Relaxed structures: Lu3Bi on amorphous Al2O3

The learned potential PET-MAD made the oxide and the electrode by melting and quenching. DFT then relaxed the atoms toward forces of 0.1 eV/Å.

A periodic stack of oxide and electrode (Al58Bi10Lu29O87), relaxed in r2SCAN:
184
Lattice="10.5 0 0 0 10.5 0 0 0 27.4691" pbc="T T T"
O 9.136 2.588 0.059
Al 1.859 3.102 0.307
O 1.039 6.904 0.294
O 6.636 6.866 0.331
O 3.634 2.616 0.422
O 9.283 5.885 0.424
Al 5.021 1.481 0.482
Al 8.571 10.298 0.468
O 9.058 8.529 0.649
O 0.503 4.153 0.822
O 2.274 9.674 0.997
Al 5.324 5.904 1.07
O 1.236 1.6 1.279
Al 7.557 7.939 1.347
O 3.687 6.431 1.422
O 6.969 9.543 1.461
Al 0.171 5.692 1.624
Al 9.199 2.454 1.847
O 8.659 0.768 1.959
O 5.888 1.516 2.03
O 7.879 3.536 2.399
O 5.937 5.124 2.479
Al 2.255 9.633 2.736
Al 7.03 0.201 2.792
O 1.312 6.297 2.855
O 7.514 7.098 2.854
Al 7.833 5.256 3.034
Al 2.996 6.61 3.022
Al 1.164 1.427 3.07
Al 6.49 2.725 3.225
O 10.358 2.661 3.187
O 9.584 5.559 3.157
O 0.6 10.145 3.33
O 2.877 0.669 3.359
O 2.979 8.279 3.633
O 3.544 5.301 4.06
O 6.368 9.531 4.147
O 7.316 1.428 4.153
Al 5.375 5.139 4.177
O 5.213 3.336 4.308
Al 0.228 6.303 4.31
Al 6.94 7.831 4.353
O 7.221 4.838 4.674
O 5.516 6.826 4.824
O 1.484 2.087 4.906
Al 0.133 3.224 4.87
Al 0.239 9.555 4.987
Al 2.735 0.89 5.136
O 0.704 7.823 5.086
O 0.907 4.855 5.218
O 8.235 7.535 5.426
Al 2.618 8.347 5.477
Al 2.682 5.071 5.625
Al 5.529 10.227 5.637
O 4.374 1.149 5.719
Al 8.203 1.207 5.716
O 9.084 2.89 5.671
O 1.88 9.95 5.712
O 9.444 10.372 5.829
Al 4.918 2.839 5.988
O 4.368 8.939 6.054
Al 7.819 4.085 6.173
O 3.078 6.743 6.161
Al 4.819 7.269 6.442
O 6.858 0.329 6.617
O 3.578 3.886 6.596
O 6.525 2.982 6.709
Al 7.979 7.063 7.066
O 8.366 5.311 7.319
O 6.202 7.017 7.473
Al 9.268 10.061 7.767
O 8.847 8.302 7.97
Lu 6.854 1.499 8.527
Lu 3.125 3.926 8.961
Lu 8.736 4.512 9.363
Lu 5.791 5.99 9.373
Bi 2.961 7.233 9.543
Lu 10.151 1.575 9.697
Bi 3.739 0.992 9.751
Lu 8.897 8.242 10.1
Lu 5.406 9.028 10.682
Lu 0.77 5.632 11.126
Lu 6.048 3.227 11.172
Lu 1.48 9.541 11.28
Lu 7.929 0.471 11.996
Lu 1.911 2.54 11.981
Lu 7.537 6.044 12.136
Lu 4.076 5.564 12.272
Lu 9.301 3.367 12.744
Lu 4.602 0.863 12.982
Bi 3.526 8.497 13.325
Bi 9.726 8.461 13.294
Lu 6.598 8.618 13.779
Lu 1.265 6.199 14.411
Lu 6.628 2.874 14.523
Lu 3.193 3.409 14.77
Lu 1.681 0.163 14.906
Lu 8.1 5.801 15.431
Lu 8.389 0.317 15.454
Lu 4.62 6.591 15.558
Lu 10.45 3.101 15.826
Lu 5 0.406 16.338
Bi 2.227 8.162 16.875
Bi 6.944 8.398 17.027
Bi 5.326 4.094 17.116
Bi 2.519 1.987 17.606
Lu 2.247 5.152 17.675
Bi 10.148 0.701 17.884
Bi 9.625 5.024 18.098
Lu 9.964 8.129 18.154
Lu 7.536 2.567 18.476
O 2.289 5.596 19.709
O 6.292 1.561 20.064
O 10.257 7.787 20.292
O 7.407 3.836 20.443
O 4.892 4.392 20.358
Al 1.091 6.565 20.654
Al 6.383 5.405 20.795
Al 3.678 5.707 20.813
O 5.19 6.843 20.787
O 7.477 9.021 20.89
O 7.984 6.21 20.967
Al 6.926 0.27 21.113
Al 5.802 3.018 21.094
Al 8.998 4.652 21.053
Al 8.753 7.769 21.269
Al 5.872 8.331 21.471
O 0.108 5.41 21.611
O 2.49 7.176 21.588
O 5.33 10.019 21.75
O 7.764 1.217 22.263
O 4.666 2.337 22.438
O 3.221 4.977 22.426
O 6.21 4.679 22.494
O 9.27 3.743 22.681
Al 4.459 0.565 22.878
O 6.351 7.647 22.999
O 9.012 7.75 23.023
Al 3.3 3.423 23.212
Al 2.764 6.619 23.24
O 2.804 0.539 23.296
Al 0.267 4.695 23.302
Al 8.546 2.27 23.355
O 1.532 3.349 23.575
Al 5.954 5.977 23.559
O 1.063 6.319 23.885
O 3.067 8.335 24.033
Al 10.407 7.653 24.081
O 0.421 9.364 24.204
O 4.347 6.25 24.265
Al 7.608 7.978 24.323
Al 2.141 9.818 24.289
O 5.414 0.625 24.43
O 9.866 1.484 24.369
Al 5.638 2.34 24.697
O 7.374 2.559 24.665
O 4.186 3.354 24.787
O 7.998 9.69 24.767
Al 0.608 2.656 24.932
O 7.112 6.27 24.87
Al 9.625 10.336 25.042
Al 4.384 7.787 25.082
O 10.28 4.181 25.281
O 5.908 8.531 25.409
O 9.455 7.508 25.528
Al 6.358 10.197 25.692
O 2.278 10.154 26.028
O 1.41 2.1 26.346
Al 7.611 2.495 26.512
Al 6.875 5.688 26.47
O 5.734 2.502 26.593
Al 4.181 3.757 26.558
O 7.805 4.282 26.594
O 3.552 7.724 26.647
O 7.458 0.66 26.775
O 10.078 10.447 26.793
O 2.654 4.668 26.88
Al 9.581 4.291 26.961
O 5.241 5.102 26.969
O 4.858 10.414 27.14
Al 9.947 7.374 27.159
Al 3.411 9.429 27.167
Al 1.219 0.498 27.286
Al 2.648 6.359 27.382

A periodic stack of oxide and electrode (Al58Bi10Lu29O87), relaxed in r2SCAN:
184
Lattice="10.5 0 0 0 10.5 0 0 0 26.2573" pbc="T T T"
O 7.119 2.174 0.083
O 2.446 9.799 0.307
O 6.93 7.294 0.409
Al 8.226 0.88 0.541
O 2.106 2.05 0.552
Al 2.296 7.924 0.761
O 4.203 7.816 0.854
Al 10.402 9.687 0.925
O 5.186 3.376 1.018
Al 7.018 3.834 1.046
O 10.37 2.856 1.075
Al 1.462 3.804 1.249
Al 2.402 0.651 1.504
O 0.538 8.088 1.485
O 8.915 10.461 1.924
O 0.261 4.979 2.12
O 0.892 0.149 2.205
O 6.768 5.246 2.225
O 2.497 6.78 2.203
Al 7.271 6.916 2.153
O 7.901 3.126 2.404
Al 4.242 3.059 2.468
Al 9.637 3.587 2.541
O 2.77 3.995 2.467
Al 0.301 6.697 2.593
O 3.688 1.287 2.665
Al 4.184 7.541 2.66
O 8.911 6.988 2.98
O 6.055 7.937 2.968
Al 10.04 0.512 3.299
Al 2.6 5.406 3.55
O 3.707 8.981 3.704
O 10.013 2.242 3.79
Al 7.055 4.154 3.774
O 5.234 3.59 3.876
O 4.173 6.236 3.942
Al 4.11 0.204 3.98
O 8.963 4.593 4.184
O 1.134 6.222 4.197
O 5.877 0.168 4.374
Al 6.333 8.93 4.397
Al 8.605 6.37 4.673
O 10.067 9.997 4.67
O 6.915 5.759 4.857
O 2.635 4.013 5.027
O 7.464 2.727 5.136
Al 9.204 3.075 5.154
O 7.752 8.422 5.245
Al 5.325 6.353 5.292
Al 4.335 3.767 5.463
O 3.341 0.035 5.595
Al 6.382 1.434 5.642
Al 3.489 8.748 5.586
O 5.237 8.128 5.699
O 9.854 7.106 5.791
Al 9.391 8.901 5.764
Al 1.06 6.602 5.897
O 4.792 2.176 6.073
O 2.438 7.601 6.321
O 10.264 3.547 6.42
Al 1.524 3.631 6.374
O 4.61 5.243 6.429
O 6.775 0.519 7.045
Al 3.6 1.161 7
O 1.457 5.306 7.097
O 2.252 2.291 7.256
O 9.082 9.266 7.422
Lu 6.949 8.921 7.522
Lu 3.327 6.137 8.105
Lu 9.919 4.758 8.401
Bi 4.007 9.701 8.959
Lu 6.747 1.434 9.068
Lu 9.769 9.808 9.32
Lu 1.919 1.899 9.468
Al 9.517 2.176 9.535
Bi 7.549 6.527 9.453
Bi 4.651 3.692 9.614
Bi 1.15 6.561 10.307
Lu 6.359 8.98 10.982
Lu 2.284 9.165 11.566
Lu 10.012 3.929 11.814
Lu 2.919 4.634 11.922
Lu 8.412 0.795 12.035
Lu 9.471 7.922 11.96
Lu 5.16 1.644 12.133
Lu 6.48 4.888 12.113
Bi 2.101 1.704 12.59
Bi 4.52 7.138 13.115
Lu 1.46 7.034 14.143
Lu 0.282 10.188 14.091
Bi 8.842 5.907 14.161
Lu 7.397 8.771 14.316
Lu 7.834 3.098 14.588
Lu 4.273 3.35 14.748
Lu 0.697 3.728 14.816
Lu 3.595 9.673 14.872
Bi 6.036 0.828 15.128
Lu 6.114 5.808 15.834
Bi 1.728 1.437 16.39
Lu 8.899 0.607 16.749
Lu 8.925 7.619 17.027
Bi 1.305 6.024 17.108
Lu 1.353 9.037 17.212
Lu 6.131 8.997 17.385
Lu 6.318 2.595 17.717
Lu 9.257 4.377 17.795
Lu 3.078 3.809 17.953
Al 3.658 10.378 18.27
O 7.172 0.309 18.371
O 4.676 1.307 18.813
O 7.708 8.257 18.894
O 2.139 9.85 19.141
Al 8.703 9.7 19.432
O 4.773 3.848 19.547
O 5.013 9.43 19.508
O 2.44 2.445 19.611
Al 7.656 6.571 19.639
O 9.883 0.773 19.746
Al 8.91 2.271 19.669
O 10.15 3.585 19.652
Al 6.125 0.331 19.879
O 5.628 6.695 19.938
Al 0.73 10.191 20.104
Al 4.114 2.307 20.281
Al 1.205 3.377 20.436
Al 5.59 5.041 20.523
O 10.047 8.881 20.524
O 7.322 4.863 20.601
Al 4.813 8.09 20.618
O 7.609 10.311 20.847
O 2.106 4.794 20.883
O 5.52 1.454 21.12
O 8.384 2.416 21.433
O 8.125 7.127 21.429
O 3.347 8.253 21.645
O 1.332 10.316 21.815
Al 8.288 4.129 21.851
O 3.737 2.78 22.018
Al 9.515 8.073 21.959
O 0.88 2.623 22.083
Al 3.255 4.471 22.119
O 5.717 8.48 22.119
Al 7.967 0.891 22.222
O 4.92 5.159 22.216
Al 1.868 8.742 22.458
O 9.729 4.749 22.684
Al 5.042 1.8 22.846
Al 7.115 7.704 22.783
Al 0.686 1.071 22.887
O 0.481 7.745 22.945
Al 4.319 9.018 23.122
O 9.483 0.567 23.202
Al 0.709 3.984 23.208
O 8.464 8.717 23.349
O 4.191 0.31 23.374
O 6.653 0.922 23.439
O 7.428 4.167 23.411
O 2.234 4.874 23.515
Al 5.777 4.877 23.837
O 2.703 9.03 23.971
O 6.782 6.553 24.099
O 5.156 3.149 24.258
O 1.545 1.103 24.439
Al 8.937 4.396 24.44
O 10.335 3.263 24.621
O 5.328 8.771 24.65
Al 9.078 9.963 24.596
Al 0.3 7.397 24.739
Al 6.029 10.408 24.809
Al 2.997 0.085 24.903
O 9.518 6.182 24.902
O 4.556 5.875 25.006
Al 2.784 5.542 25.091
Al 7.892 6.43 25.507
O 1.868 7.047 25.484
O 10.155 8.854 25.483
O 7.584 10.156 25.616
O 4.709 0.755 25.74
Al 0.555 2.052 25.804
Al 5.375 2.375 25.838
Al 5.282 7.387 25.782
O 9.84 0.698 25.949
O 7.801 4.703 25.926
O 2.005 4.459 26.066

A periodic stack of oxide and electrode (Al58Bi10Lu29O87), relaxed in r2SCAN:
184
Lattice="10.5 0 0 0 10.5 0 0 0 27.7433" pbc="T T T"
O 8.802 8.197 0.188
O 6.73 10.431 0.388
O 1.209 0.901 0.534
O 6.194 7.32 0.648
O 8.848 1.993 0.691
Al 6.978 5.776 0.843
Al 7.177 8.744 0.863
Al 9.916 7.028 0.963
Al 2.867 1.102 1.255
Al 3.964 5.972 1.321
O 5.464 4.867 1.433
Al 10.405 1.693 1.482
Al 2.409 8.586 1.584
Al 7.696 0.837 1.756
O 8.485 6.21 1.864
O 0.941 7.552 1.863
O 3.57 2.521 2.007
O 6.504 2.037 2.231
Al 5.259 3.21 2.325
O 2.721 5.109 2.346
O 3.703 7.545 2.323
O 2.65 10.19 2.385
O 7.511 9.436 2.482
O 9.441 0.654 2.578
O 0.789 2.797 2.556
Al 1.572 6.26 3.06
Al 2.728 3.396 3.326
O 0.081 5.414 3.303
Al 8.9 5.818 3.515
O 4.563 3.821 3.86
Al 0.023 3.63 3.976
Al 4.073 7.701 4.142
Al 7.512 8.796 4.11
Al 2.506 10.493 4.141
Al 9.785 0.498 4.256
O 8.729 4.249 4.369
O 8.586 7.291 4.446
O 5.954 8.007 4.403
O 3.002 1.631 4.486
O 2.157 7.17 4.455
O 1.677 4.012 4.684
O 0.815 10.136 4.745
O 3.68 9.35 4.829
O 10.222 2.062 4.937
O 8.246 10.355 5.008
O 4.403 6.326 5.311
Al 4.886 4.618 5.379
O 5.914 1.937 5.606
Al 4.192 1.906 5.784
O 6.503 5.122 5.96
Al 5.951 7.072 5.99
Al 8.059 4.208 6.056
Al 7.289 1.05 6.156
Al 8.979 7.072 6.234
Al 1.663 7.208 6.159
O 10.489 7.938 6.281
O 3.765 3.596 6.375
Al 2.049 4.118 6.407
Al 0.656 9.577 6.474
Al 10.151 2.071 6.721
O 8.373 2.487 6.675
O 7.474 7.75 6.729
Al 3.855 9.403 6.657
O 9.178 5.412 6.798
O 2.207 8.78 6.889
O 3.899 0.638 7.017
O 1.729 5.731 7.046
O 5.121 8.281 7.084
O 0.686 3.353 7.241
O 0.219 0.509 7.383
O 6.795 0.007 7.475
Al 6.717 8.761 8.071
Lu 0.131 5.126 8.568
Lu 5.261 0.878 8.766
Lu 1.334 0.265 9.479
Bi 10.417 7.982 9.856
Bi 2.328 3.263 10.256
Bi 3.945 9.272 10.309
Bi 8.085 4.942 10.361
Bi 7.718 1.212 10.755
Lu 5.454 3.351 10.861
Lu 7.006 7.734 10.889
Lu 10.102 2.946 11.913
Lu 9.74 9.898 12.036
Lu 2.287 8.267 12.622
Lu 5.733 10.261 12.631
Lu 2.364 1.046 12.66
Lu 9.975 6.434 12.668
Lu 2.478 4.657 13.23
Lu 7.122 4.715 13.418
Bi 4.946 6.979 13.797
Bi 4.883 2.468 13.906
Lu 8.302 1.252 14.329
Lu 8.005 8.434 14.454
Lu 9.923 4.178 15.121
Lu 0.565 9.899 15.097
Lu 3.846 9.75 15.272
Lu 1.662 6.9 15.678
Lu 2.042 2.253 15.795
Lu 4.281 4.747 16.157
Lu 6.838 2.929 16.434
Lu 7.115 6.208 16.354
Lu 6.638 9.871 17.31
Lu 9.568 8.161 17.52
Lu 9.579 1.243 17.579
Bi 4.302 1.596 17.908
Bi 4.466 7.402 17.932
Bi 9.208 4.58 18.173
Lu 2.307 9.534 18.222
Lu 6.225 4.806 19.176
Lu 1.363 6.09 19.32
O 9.369 1.181 19.688
Al 8.639 9.973 20.073
Al 8.243 2.139 20.621
O 6.792 3.177 20.565
O 2.563 9.473 20.578
O 10.158 6.369 20.77
O 10.269 9.417 20.813
O 7.149 5.887 20.852
O 2.949 6.342 20.949
O 7.47 0.518 21.132
Al 8.817 5.156 21.123
Al 3.568 8.081 21.136
O 4.806 1.106 21.209
O 5.378 8.595 21.154
O 1.447 1.592 21.314
Al 1.172 10.27 21.338
O 9.356 3.326 21.506
O 3.768 3.423 21.517
Al 6.737 7.455 21.545
Al 3.193 1.698 21.64
Al 5.47 2.729 21.555
O 8.192 8.376 21.588
Al 5.926 10.281 21.643
Al 9.878 7.894 21.657
Al 3.034 4.969 22.083
Al 0.469 2.921 22.167
O 1.274 4.569 22.428
O 8.902 5.62 22.954
O 3.347 7.979 22.964
O 0.446 7.465 23.099
O 1.195 9.967 23.062
O 5.779 2.663 23.273
O 6.322 7.153 23.284
O 3.283 1.229 23.364
Al 0.162 5.731 23.387
O 5.727 10.274 23.38
O 4.132 5.292 23.521
O 0.637 2.281 23.809
Al 4.591 7.023 23.85
Al 1.8 8.415 23.933
Al 1.787 0.717 24.181
Al 4.918 1.291 24.178
Al 7.617 6.175 24.158
Al 5.269 4.024 24.35
O 6.59 4.979 24.822
Al 5.96 9.37 24.922
O 0.39 5.052 25.004
O 4.297 2.827 25.22
O 2.358 9.654 25.202
O 2.118 7.097 25.291
O 4.747 8.023 25.336
Al 0.619 3.171 25.397
O 8.779 6.718 25.435
O 7.52 9.065 25.471
O 5.243 0.309 25.657
O 1.675 1.486 25.845
Al 8.97 8.478 26.135
O 9.54 3.397 26.174
O 10.405 9.453 26.17
Al 9.404 5.256 26.319
Al 3.237 8.03 26.349
Al 3.1 2.502 26.425
O 2.017 3.912 26.458
Al 1.72 5.728 26.451
Al 1.351 10.241 26.714
O 6.591 2.45 26.841
Al 5.704 1.04 27.178
Al 8.125 3.05 27.22
O 0.148 6.017 27.411
O 7.989 4.848 27.457
O 3.172 6.436 27.483
O 3.905 1.372 27.571
O 2.537 9.09 27.645

A periodic stack of oxide and electrode (Al58Bi10Lu29O87), relaxed in r2SCAN:
184
Lattice="10.5 0 0 0 10.5 0 0 0 27.1424" pbc="T T T"
O 8.136 0.462 0.218
O 7.924 3.11 0.216
Al 4.868 5.165 0.4
Al 7.682 7.046 0.57
O 5.281 3.395 0.667
O 5.909 6.528 0.701
O 3.169 5.336 0.971
O 3.837 8.528 0.951
O 4.555 0.789 1.236
Al 2.214 7.639 1.21
Al 0.739 2.134 1.353
O 0.712 6.388 1.353
Al 2.987 10.219 1.381
O 7.019 8.61 1.547
Al 6.804 3.177 1.657
Al 8.471 0.671 1.906
O 1.513 3.581 1.882
Al 5.338 8.021 1.889
O 2.075 1.178 2.043
O 1.579 9.164 2.033
O 8.494 6.74 2.125
O 9.758 1.88 2.346
O 6.955 1.512 2.434
O 9.287 9.733 2.416
Al 2.11 5.204 2.495
Al 10.077 6.335 2.738
O 6.758 4.441 2.789
Al 5.357 0.739 2.918
O 2.736 6.92 2.877
Al 8.226 8.389 2.879
O 5.043 9.502 3.001
Al 2.639 2.577 3.152
Al 0.426 9.275 3.425
O 3.249 4.256 3.54
O 5.636 7.13 3.524
O 4.188 1.816 3.733
O 0.591 5.288 3.705
O 9.883 7.806 3.786
Al 10.226 1.808 4.043
Al 6.582 5.638 4.054
O 1.365 2.306 4.407
O 10.365 0.112 4.51
Al 2.973 7.529 4.504
Al 5.759 8.841 4.497
O 7.572 8.646 4.566
O 1.574 8.591 4.817
O 5.961 0.391 4.859
O 8.036 6.035 4.949
O 8.829 2.264 5.094
Al 3.822 4.653 5.162
O 5.545 4.961 5.42
Al 0.929 5.355 5.44
Al 8.922 7.462 5.365
O 4.209 8.528 5.415
Al 4.492 1.743 5.523
O 2.655 6.001 5.483
Al 7.244 1.371 5.651
O 3.404 3.176 6.014
O 10.475 6.633 6.133
Al 9.791 0.131 6.172
O 3.103 0.746 6.16
Al 1.829 2.271 6.203
O 6.026 2.479 6.253
O 0.646 3.877 6.327
Al 0.813 8.146 6.395
O 9.703 8.906 6.513
Al 9.632 3.003 6.62
Al 3.445 9.591 6.687
O 8.164 0.43 6.792
O 0.222 1.498 6.821
Al 6.361 4.159 6.958
O 8.259 3.799 7.36
O 2.056 8.748 7.433
Lu 8.029 9.676 8.539
Bi 5.096 9.781 8.803
Lu 8.321 4.731 9.356
Lu 2.357 8.468 9.602
Lu 5.52 2.344 9.722
Bi 2.381 2.703 9.682
Bi 9.627 7.515 9.898
Lu 4.878 5.625 10.195
Bi 8.437 1.302 10.607
Lu 1.385 5.436 10.83
Lu 5.944 8.558 11.544
Lu 3.331 0.29 11.799
Lu 0.15 2.795 12.105
Lu 0.04 9.605 12.124
Lu 7.062 3.944 12.153
Lu 3.762 3.43 12.477
Lu 2.889 7.622 12.603
Lu 9.293 6.249 12.883
Lu 6.408 1.097 13.238
Lu 5.446 6.09 13.766
Bi 7.784 8.755 14.043
Lu 1.674 5.007 14.45
Bi 9.901 0.995 14.616
Lu 2.415 1.388 14.813
Lu 4.638 9.283 14.813
Lu 8.561 3.686 14.974
Lu 1.217 8.567 15.346
Lu 5.255 3.289 15.639
Lu 7.355 6.743 16.327
Lu 7.276 0.482 16.437
Lu 3.711 6.501 16.651
Bi 2.454 3.513 17.458
Lu 10.48 5.525 17.462
Bi 9.545 8.843 17.47
Lu 0.086 1.36 17.658
Lu 3.669 0.5 17.845
Bi 8.068 3.292 17.919
Bi 5.606 8.656 18.149
O 9.876 6.103 19.495
Lu 7.872 10.15 19.798
Al 10.211 7.828 19.882
O 3.04 0.648 20.023
O 0.151 0.778 19.991
O 1.353 8.444 20.449
Al 1.53 10.248 20.485
Al 9.365 4.98 20.749
O 7.998 1.656 20.806
O 8.985 8.583 20.934
Al 9.738 1.87 21.022
Al 3.727 1.833 21.148
O 5.151 2.96 21.057
O 10.385 3.512 21.067
O 7.736 4.413 21.248
Al 6.878 2.885 21.431
O 1.158 5.923 21.435
O 6.527 7.234 21.512
O 2.774 3.282 21.619
Al 2.333 7.275 21.622
Al 1.339 4.23 21.816
O 3.704 5.935 21.797
O 3.812 8.418 21.919
Al 4.329 4.271 22.081
Al 7.752 8.355 22.189
O 9.238 6.015 22.263
O 1.725 10.487 22.282
Al 7.425 5.848 22.4
Al 4.962 7.067 22.387
O 7.294 9.998 22.355
O 4.197 0.903 22.666
O 9.677 1.16 22.703
O 5.865 5.102 22.791
Al 3.334 9.825 22.846
O 6.735 2.143 23.137
Al 7.953 0.831 23.244
Al 0.262 6.329 23.23
O 1.531 7.665 23.195
Al 0.622 0.59 23.529
O 0.782 4.568 23.476
O 7.668 7.374 23.658
O 4.381 3.556 23.788
Al 5.071 1.947 23.864
O 5.081 6.942 24.226
O 1.177 2.005 24.489
Al 5.21 5.079 24.546
O 3.215 9.311 24.498
Al 0.41 3.59 24.851
O -0.001 6.958 24.896
Al 1.397 8.31 24.912
O 0.735 10.05 24.945
O 8.171 0.583 24.997
Al 6.565 7.579 25.017
O 9.202 3.298 25.238
O 6.752 5.172 25.444
O 4.847 1.236 25.505
O 5.857 9.278 25.587
Al 4.221 9.953 25.766
O 4.099 4.955 25.935
Al 1.525 1.011 25.977
Al 8.169 4.465 26.178
O 0.988 4.674 26.164
O 7.836 8.081 26.244
Al 7.484 9.83 26.184
Al 8.819 1.798 26.316
Al 0.234 6.333 26.586
O 1.633 7.626 26.589
O 2.773 0.003 26.734
O 2.716 2.576 26.685
Al 2.603 4.345 26.726
O 0.104 1.613 26.923
O 8.971 5.828 26.925
Al 4.351 2.001 27.101

A periodic stack of oxide and electrode (Al58Bi10Lu29O87), relaxed in r2SCAN:
184
Lattice="10.5 0 0 0 10.5 0 0 0 25.7543" pbc="T T T"
O 10.259 10.253 0.016
O 7.743 8.489 0.125
Al 10.041 3.378 0.547
O 1.939 5.85 0.578
O 7.129 5.701 0.663
Al 0.327 6.337 0.83
O 4.435 1.692 1.166
O 1.324 3.202 1.173
O 9.247 1.939 1.316
O 4.198 4.59 1.261
O 6.622 3.223 1.429
O 2.509 9.559 1.37
Al 5.111 10.417 1.444
O 6.874 0.264 1.501
O 9.948 4.928 1.55
Al 10.11 0.404 1.687
O 5.68 8.643 1.849
Al 7.465 9.052 1.837
Al 7.575 1.811 1.879
Al 4.935 3.135 2.038
Al 2.839 5.483 1.992
O 0.41 7.633 2.073
Al 7.285 5.863 2.414
O 9.143 9.621 2.424
O 1.009 1.055 2.456
Al 1.948 8.35 2.526
O 3.211 7.131 2.611
O 7.985 7.469 2.675
Al 2.592 0.353 2.897
Al 1.466 2.833 2.937
Al 4.851 7.654 3.007
O 4.345 10.46 3.079
O 5.693 6.114 3.165
Al 9.708 4.656 3.342
Al 9.584 7.945 3.302
O 7.964 4.509 3.366
O 2.196 4.63 3.422
O 7.663 1.881 3.592
O 2.942 2.055 3.595
O 5.346 3.406 3.763
O 1.822 9.501 3.872
O 0.042 3.23 3.97
O 9.905 6.206 4.05
Al 7.12 3.294 4.548
Al 5.209 5.01 4.451
O 4.699 8.347 4.619
Al 5.037 10.091 4.67
O 6.72 10.111 4.826
O 10.126 8.474 4.922
Al 7.905 0.805 5.007
O 9.627 0.561 5.125
Al 2.325 5.058 5.218
O 3.914 5.882 5.201
Al 0.616 9.982 5.247
Al 2.975 1.927 5.401
O 1.401 1.212 5.504
O 6.562 4.746 5.499
Al 10.404 2.184 5.647
Al 10.152 6.842 5.685
O 3.918 0.414 5.811
O 7.531 2.271 6.006
O 1.302 6.263 6.006
Al 4.491 7.347 6.035
O 2.899 3.574 6.075
O 8.708 6.516 6.662
Al 7.117 5.751 6.796
O 5.95 7.05 6.905
O 1.353 9.501 6.861
O 3.669 8.297 7.24
Al 3.07 9.981 7.197
Lu 8.555 2.439 7.961
Lu 1.796 7.238 8.106
Lu 3.314 4.11 8.32
Lu 8.758 7.12 8.772
Lu 0.345 10.05 8.779
Lu 5.024 7.242 8.947
Bi 0.246 4.718 8.998
Bi 3.356 1.293 9.141
Bi 6.473 4.417 9.092
Bi 7.681 10.065 9.076
Lu 6.117 1.658 10.62
Lu 0.803 2.198 10.714
Lu 3.176 9.359 10.941
Lu 0.231 7.9 11.307
Lu 8.807 4.536 11.447
Lu 2.014 5.215 11.569
Lu 6.873 8.368 11.615
Lu 5.351 5.406 11.869
Lu 8.77 0.875 12.213
Lu 3.537 2.386 12.435
Lu 3.463 7.65 13.571
Lu 1.417 10.245 13.722
Lu 6.674 3.166 13.824
Lu 5.481 10.435 13.83
Lu 0.448 2.919 13.864
Bi 9.003 8.767 13.912
Lu 10.445 6.062 14.072
Lu 3.674 4.744 14.755
Lu 6.597 6.606 14.795
Lu 8.587 0.948 15.574
Bi 3.867 1.931 15.787
Bi 8.764 4.286 16.097
Bi 1.815 6.728 16.381
Bi 6.55 9.179 16.621
Bi 0.764 0.449 16.896
Lu 3.444 9.296 16.86
Lu 9.644 8.313 16.984
Lu 1.087 3.544 17.257
Lu 5.74 4.338 17.414
Al 2.902 5.711 18.706
O 2.557 3.941 18.828
O 3.813 8.551 18.867
Al 8.914 4.292 19.032
O 7.228 4.966 18.985
O 4.642 5.578 19.084
O 9.564 8.161 19.26
Al 5.435 9.205 19.323
O 0.115 3.457 19.365
O 8.311 2.579 19.556
O 6.992 10.162 19.554
O 1.921 6.865 19.792
O 6.478 7.722 19.775
Al 6.151 6.004 19.863
Al 7.99 8.71 19.865
Al 1.814 3.01 20.139
O 0.88 1.33 20.153
Al 7.324 1.26 20.194
Al 0.18 7.111 20.221
O 9.726 5.592 20.317
Al 9.804 2.029 20.404
Al 3.185 8.166 20.501
O 5.919 1.8 20.982
O 4.653 9.546 20.954
O 8.835 0.63 21.07
O 2.945 1.907 21.111
O 1.985 9.263 21.22
Al 1.83 0.523 21.332
O 1.834 4.425 21.423
Al 0.079 4.674 21.572
O 8.044 8.554 21.64
O 6.446 5.87 21.661
Al 4.491 2.208 21.795
O 3.617 6.957 21.806
O 10.065 3.015 21.889
O 4.59 3.975 22.068
Al 3.243 5.216 22.143
O 0.293 7.376 22.087
Al 6.821 7.482 22.365
Al 5.31 10.046 22.516
Al 8.632 10.1 22.507
Al 6.229 4.42 22.685
O 7.566 3.261 22.821
Al 1.125 8.864 22.78
O 0.919 0.2 22.852
O 6.955 0.058 22.967
O 5.448 8.345 23.128
O 4.501 1.047 23.181
O 9.894 5.133 23.153
Al 9.345 3.405 23.506
Al 9.585 6.851 23.454
Al 7.325 1.655 23.611
O 9.659 8.985 23.562
O 9.047 1.2 23.74
Al 3.927 7.394 23.684
O 3.222 5.676 23.834
O 7.749 6.89 23.772
O 2.518 8.637 24.044
Al 0.243 0.898 24.365
O 5.859 4.653 24.406
O 0.379 2.762 24.653
O 6.348 2.141 24.934
O 3.595 3.163 24.855
Al 4.65 1.601 25.005
O 2.004 0.899 25.109
O 8.678 3.742 25.174
Al 4.207 5.006 25.156
O 4.918 6.883 25.174
O 10.112 7.153 25.194
Al 6.721 7.049 25.31
Al 9.38 8.792 25.308
Al 2.042 2.641 25.425
Al 2.816 9.843 25.401
O 4.527 10.271 25.461
Al 6.988 3.972 25.614
